Computed properties of Y3RhIn2Al3 (P-62m)

Y3RhIn2Al3 was built from Y3PdIn2Al3 (P-62m; itself a constructed crystal) by replacing Pd by Rh.

How was it computed?
We optimised the atoms and lattice with plane-wave r2SCAN in our DFT code, keeping the symmetry. For comparison we relaxed it with PBEsol (our DFT code) and the machine-learned potential SevenNet-l3i5.

Computing times, on virtual CPUs of a shared AMD EPYC server
Method | k-points | One run
r2SCAN (our DFT code) | 5×5×7 | 43 s on 1 CPU
PBEsol (our DFT code) | 5×5×7 | 17 s on 1 CPU
SCAN (VASP) | 5×5×7 | not given
HSE06 (our DFT code) | 5×5×7 | 75 s on 4 CPUs
SevenNet-l3i5 | n/a | under 1 s on 1 CPU
PBEsol+DMFT (w2dynamics) | 8×6×6 | not given
One run is the wall time to compute the 9-atom cell from scratch, at fixed geometry with those k-points, plus any analysis of its bands, orbitals and charges, which differs between methods. DMFT's k-points and times are for primitive cells, which can have fewer atoms, and one run covers its bands and all the iterations of its loop.

The resistivity is only the part that phonons cause in a perfect, ordered crystal, by the Boltzmann equation with harmonic phonons and no thermal expansion. In tests, half of 74 compounds measured 1.1 to 2 times r2SCAN's value, or 1.2 to 2.1 times PBEsol's, in part from their defects. A quarter measured more, carbides often several times as much, and a few about a third less than was computed. The mean over directions is the inverse of the mean conductivity, and is near a polycrystal's value.

Where are the atoms?
data_Y3RhIn2Al3
_symmetry_space_group_name_H-M 'P-62m'
_symmetry_Int_Tables_number 189
_cell_length_a 7.172
_cell_length_b 7.172
_cell_length_c 4.406
_cell_angle_alpha 90
_cell_angle_beta 90
_cell_angle_gamma 120
loop_
_atom_site_label
_atom_site_fract_x
_atom_site_fract_y
_atom_site_fract_z
Al1 0 0.7792 0.5
Y1 0 0.3992 0
Rh1 0 0 0
In1 0.3333 0.6667 0.5

What is known of its stability?
At 0 K, r2SCAN finds no imaginary vibration in a supercell of 108 atoms.

What does the calculation predict?
Method | Formation energy (eV/atom) | Volume per atom (Å³) | Resistivity from phonons at 300 K (mean over directions), in μΩ cm | Bulk modulus (GPa)
r2SCAN | −0.753 | 21.81 | 25.6 | n/a
PBEsol | −0.680 | 21.25 | 26.9 | 86
SevenNet-l3i5 | −0.671 | 21.94 | n/a | 75

It has no band gap in r2SCAN, and the states at the Fermi level are mainly Y d and Al p. It has none in HSE06 either. Dynamical mean-field theory (PBEsol+DMFT in w2dynamics; U = 4.5 eV and J = 0.67 eV on Rh d) describes the paramagnet at 600 K. Such results depend on U and J. The paramagnet is a Fermi liquid. It has a mass enhancement of 1.0 and no large unscreened d moment.